Relaxed crystal structures

EuSbO4 (P21/c), relaxed in r2SCAN:
{"group": "P2_1/c", "cell": {"a": 7.651, "b": 5.416, "c": 7.577, "beta": 99.71}, "sites": [["Eu", "4e", 0.1445, 0.228, 0.3958], ["Sb", "4e", 0.3372, 0.7316, 0.1959], ["O", "4e", 0.1201, 0.5191, 0.1709], ["O", "4e", 0.1685, 0.5005, 0.6274], ["O", "4e", 0.331, 0.6333, 0.9418], ["O", "4e", 0.4392, 0.0877, 0.8037]]}

SnWO4 (P213), relaxed in r2SCAN:
{"group": "P2_13", "cell": {"a": 7.361}, "sites": [["Sn", "4a", 0.8374, 0.8374, 0.8374], ["W", "4a", 0.1636, 0.1636, 0.1636], ["O", "4a", 0.3016, 0.3016, 0.3016], ["O", "12b", 0.865, 0.7753, 0.5496]]}

CuTcO4 (I41/a), relaxed in r2SCAN:
{"group": "I4_1/a", "origin": 2, "cell": {"a": 4.554, "c": 15.251}, "sites": [["Cu", "4b", 0, 0.25, 0.625], ["Tc", "4a", 0, 0.25, 0.125], ["O", "16f", 0.2188, 0.0128, 0.1858]]}

CuTcO4 (P3121), relaxed in r2SCAN:
{"group": "P3_121", "cell": {"a": 5.351, "c": 11.936}, "sites": [["Cu", "3a", 0.4376, 0, "1/3"], ["Tc", "3b", 0.4254, 0, "5/6"], ["O", "6c", 0.438, 0.334, 0.3885], ["O", "6c", 0.3831, 0.2864, 0.8759]]}

CuTcO4 (Cmcm), relaxed in r2SCAN:
{"group": "Cmcm", "cell": {"a": 5.806, "b": 8.318, "c": 6.48}, "sites": [["Cu", "4a", 0, 0, 0], ["Tc", "4c", 0, 0.3552, 0.25], ["O", "8f", 0, 0.2321, 0.0338], ["O", "8g", 0.2489, 0.4734, 0.25]]}

CuTcO4 (C2/m), relaxed in r2SCAN:
{"group": "C2/m", "cell": {"a": 10.358, "b": 9.416, "c": 6.835, "beta": 106.03}, "sites": [["Cu", "4g", 0.5, 0.1864, 0], ["Cu", "4i", 0.7924, 0.5, 0.6375], ["Tc", "4h", 0.5, 0.2525, 0.5], ["Tc", "4i", 0.7289, 0.5, 0.0905], ["O", "8j", 0.5375, 0.1527, 0.3056], ["O", "4i", 0.8535, 0.5, 0.9572], ["O", "8j", 0.6348, 0.3477, 0.027], ["O", "4i", 0.301, 0, 0.3516], ["O", "8j", 0.6401, 0.3546, 0.6053]]}

SnWO4 (P21/c), relaxed in r2SCAN:
{"group": "P2_1/a", "cell": {"a": 13.454, "b": 4.932, "c": 5.466, "beta": 104.72}, "sites": [["Sn", "4e", 0.1571, 0.2392, 0.1799], ["W", "4e", 0.0746, 0.7571, 0.6229], ["O", "4e", 0.0071, 0.047, 0.7248], ["O", "4e", 0.0701, 0.4439, 0.4036], ["O", "4e", 0.129, 0.6073, 0.9234], ["O", "4e", 0.1917, 0.904, 0.5774]]}
